Relaxed point defects in Hf3Zr6N (Cmc21)

Each is one defect in a periodic cell, named by the atoms that it adds and removes. Nearby atoms may have rearranged, and its site needn't be the most stable one. Unless it was free, the lattice is the bulk crystal's, which may come from another functional.

Cu in place of one Hf atom (CuHf17N6Zr36), relaxed in r2SCAN:
60
Lattice="-9.7216 0 0 -4.8608 -8.4696 0 0 0 15.4293" pbc="T T T"
Zr -6.466 -3.777 0.02
Zr -3.256 -3.777 0.02
Zr -4.861 -0.967 0.021
N -4.861 -2.846 1.307
Zr -13.002 -7.54 2.504
Zr -6.441 -7.54 2.504
Hf -6.453 -1.924 2.545
Hf -3.269 -1.924 2.545
Zr -9.722 -7.507 2.565
Zr -11.305 -4.711 2.601
Zr -8.139 -4.711 2.601
Zr -4.861 -4.716 2.552
Hf -9.722 -1.875 2.568
N -9.722 -5.679 3.891
Hf -11.325 -6.567 5.122
Hf -8.118 -6.567 5.122
Hf -4.861 -6.606 5.068
Zr -9.722 -3.797 5.144
Zr -8.111 -0.921 5.12
Zr -1.611 -0.921 5.12
Zr -6.446 -3.751 5.164
Zr -3.275 -3.751 5.164
Zr -4.861 -0.97 5.163
N -4.861 -2.82 6.469
Zr -12.982 -7.551 7.698
Zr -6.462 -7.551 7.698
Zr -9.722 -7.514 7.734
Zr -11.311 -4.728 7.738
Zr -8.133 -4.728 7.738
Zr -4.861 -4.707 7.717
Hf -9.722 -1.89 7.701
Hf -6.455 -1.925 7.709
Hf -3.267 -1.925 7.709
N -9.722 -5.67 9.041
Hf -11.318 -6.564 10.284
Hf -8.125 -6.564 10.284
Hf -4.861 -6.595 10.346
Zr -9.722 -3.787 10.273
Zr -6.444 -3.751 10.32
Zr -3.277 -3.751 10.32
Zr -4.861 -0.968 10.318
Zr -8.11 -0.916 10.275
Zr -1.612 -0.916 10.275
N -4.861 -2.811 11.632
Hf -9.722 -1.865 12.83
Zr -13.005 -7.52 12.893
Zr -9.722 -7.505 12.897
Zr -6.438 -7.52 12.893
Zr -11.296 -4.712 12.865
Zr -8.147 -4.712 12.865
Zr -4.861 -4.696 12.885
Hf -6.453 -1.914 12.867
Hf -3.268 -1.914 12.867
N -9.722 -5.652 14.182
Hf -11.334 -6.509 15.409
Hf -8.109 -6.509 15.409
Cu -4.861 -6.485 15.411
Zr -9.722 -3.764 15.415
Zr -8.164 -0.917 15.412
Zr -1.557 -0.917 15.412

Cu in place of one Zr atom (CuHf18N6Zr35), relaxed in r2SCAN:
60
Lattice="-9.7216 0 0 -4.8608 -8.4696 0 0 0 15.4293" pbc="T T T"
Hf -11.33 -6.558 0.016
Hf -8.124 -6.554 0.011
Zr -9.712 -3.787 0.016
Zr -6.448 -3.753 0.046
Zr -3.268 -3.727 0.004
Zr -4.845 -0.977 0.001
Hf -4.808 -6.606 0.057
Zr -8.103 -0.864 0.069
N -4.852 -2.81 1.325
Hf -3.249 -1.899 2.548
Zr -6.423 -7.591 2.553
Cu -12.888 -7.463 2.552
Zr -9.751 -7.541 2.585
Zr -11.347 -4.712 2.59
Zr -8.143 -4.723 2.599
Zr -4.794 -4.683 2.562
Hf -6.42 -1.872 2.553
Hf -9.746 -1.831 2.56
N -9.763 -5.685 3.875
Hf -11.356 -6.571 5.106
Hf -8.14 -6.564 5.108
Hf -4.839 -6.61 5.081
Zr -9.731 -3.796 5.125
Zr -6.455 -3.754 5.142
Zr -8.124 -0.883 5.053
Zr -1.614 -0.925 5.136
Zr -3.272 -3.74 5.172
Zr -4.857 -0.967 5.167
N -4.88 -2.815 6.464
Zr -12.989 -7.561 7.629
Zr -9.725 -7.504 7.726
Zr -6.468 -7.54 7.686
Zr -11.313 -4.723 7.735
Zr -8.14 -4.728 7.739
Zr -4.867 -4.695 7.703
Hf -9.716 -1.885 7.694
Hf -6.474 -1.915 7.694
Hf -3.277 -1.918 7.705
N -9.734 -5.671 9.039
Hf -11.336 -6.57 10.276
Hf -8.134 -6.564 10.278
Hf -4.862 -6.597 10.278
Zr -9.727 -3.796 10.29
Zr -6.456 -3.756 10.314
Zr -3.279 -3.756 10.309
Zr -4.87 -0.969 10.302
Zr -8.123 -0.925 10.272
Zr -1.609 -0.927 10.265
N -4.868 -2.81 11.613
Hf -3.264 -1.912 12.83
Zr -12.981 -7.554 12.915
Zr -9.721 -7.502 12.888
Zr -6.458 -7.533 12.851
Zr -11.306 -4.722 12.894
Zr -8.134 -4.724 12.894
Zr -4.863 -4.688 12.87
Hf -9.708 -1.882 12.858
Hf -6.463 -1.917 12.861
N -9.721 -5.665 14.205
Zr -1.604 -0.919 15.39

Cu in place of one N atom (CuHf18N5Zr36), relaxed in r2SCAN:
60
Lattice="-9.7216 0 0 -4.8608 -8.4696 0 0 0 15.4293" pbc="T T T"
Hf -4.861 -6.41 0.125
Cu -4.861 -3.364 1.45
Zr -9.722 -7.468 2.541
Zr -11.344 -4.719 2.537
Zr -8.1 -4.719 2.537
Hf -9.722 -1.901 2.538
Zr -12.978 -7.638 2.585
Zr -6.465 -7.638 2.585
Hf -6.54 -1.805 2.637
Hf -3.181 -1.805 2.637
Zr -4.861 -5.176 3.004
N -9.722 -5.644 3.839
Hf -11.344 -6.533 5.096
Hf -8.1 -6.533 5.096
Zr -9.722 -3.8 5.11
Zr -6.463 -3.712 5.188
Zr -3.259 -3.712 5.188
Zr -8.103 -0.943 5.176
Zr -4.861 -0.932 5.192
Zr -1.619 -0.943 5.176
Hf -4.861 -6.742 5.335
N -4.861 -2.797 6.481
Zr -9.722 -7.483 7.696
Zr -11.317 -4.718 7.712
Zr -8.126 -4.718 7.712
Zr -4.861 -4.671 7.735
Hf -9.722 -1.883 7.7
Hf -6.457 -1.919 7.728
Hf -3.265 -1.919 7.728
Zr -12.934 -7.57 7.75
Zr -6.509 -7.57 7.75
N -9.722 -5.649 9.014
Zr -9.722 -3.765 10.249
Hf -11.309 -6.551 10.263
Hf -8.134 -6.551 10.263
Hf -4.861 -6.547 10.299
Zr -6.443 -3.742 10.288
Zr -3.279 -3.742 10.288
Zr -8.133 -0.912 10.287
Zr -4.861 -0.94 10.268
Zr -1.589 -0.912 10.287
N -4.861 -2.772 11.579
Zr -9.722 -7.498 12.842
Zr -11.285 -4.712 12.812
Zr -8.158 -4.712 12.812
Hf -6.456 -1.837 12.797
Hf -3.266 -1.837 12.797
Zr -13.021 -7.482 12.858
Zr -6.423 -7.482 12.858
Zr -4.861 -4.604 12.871
Hf -9.722 -1.889 12.867
N -9.722 -5.676 14.125
Zr -6.68 -3.689 15.234
Zr -3.041 -3.689 15.234
Hf -11.321 -6.544 15.379
Hf -8.122 -6.544 15.379
Zr -9.722 -3.82 15.392
Zr -4.861 -0.925 15.397
Zr -8.135 -0.84 15.391
Zr -1.586 -0.84 15.391
